Relaxed crystal structures

La2YScO6 (P21/c), relaxed in r2SCAN:
{"group": "P2_1/c", "cell": {"a": 8.356, "b": 5.765, "c": 5.952, "beta": 90.65}, "sites": [["La", "4e", 0.2637, 0.9855, 0.0487], ["Y", "2c", 0, 0.5, 0], ["Sc", "2d", 0.5, 0.5, 0], ["O", "4e", 0.2607, 0.1129, 0.4548], ["O", "4e", 0.0728, 0.6887, 0.3093], ["O", "4e", 0.4478, 0.7065, 0.2943]]}

Sr2YPaO6 (P21/c), relaxed in r2SCAN:
{"group": "P2_1/n", "cell": {"a": 5.973, "b": 6.114, "c": 8.524, "beta": 90.12}, "sites": [["Sr", "4e", 0.9877, 0.0451, 0.2508], ["Y", "2b", 0.5, 0, 0], ["Pa", "2c", 0.5, 0, 0.5], ["O", "4e", 0.1033, 0.4594, 0.2449], ["O", "4e", 0.7071, 0.3021, 0.053], ["O", "4e", 0.1974, 0.2091, 0.9425]]}

LaYAl2O6 (Pmc21), relaxed in r2SCAN:
{"group": "Pmc2_1", "cell": {"a": 7.517, "b": 5.294, "c": 5.322}, "sites": [["Y", "2a", 0, 0.7444, 0.035], ["La", "2b", 0.5, 0.7559, 0.9761], ["Al", "4c", 0.2426, 0.2475, -0.0041], ["O", "2a", 0, 0.826, 0.4758], ["O", "2b", 0.5, 0.6981, 0.4981], ["O", "4c", 0.2063, 0.472, 0.2727], ["O", "4c", 0.2744, 0.0295, 0.7139]]}

Ba2YNbO6 (Fm-3m), relaxed in HSE06:
{"group": "Fm-3m", "cell": {"a": 8.435}, "sites": [["Ba", "8c", 0.25, 0.25, 0.25], ["Y", "4a", 0, 0, 0], ["Nb", "4b", 0.5, 0.5, 0.5], ["O", "24e", 0.2646, 0, 0]]}
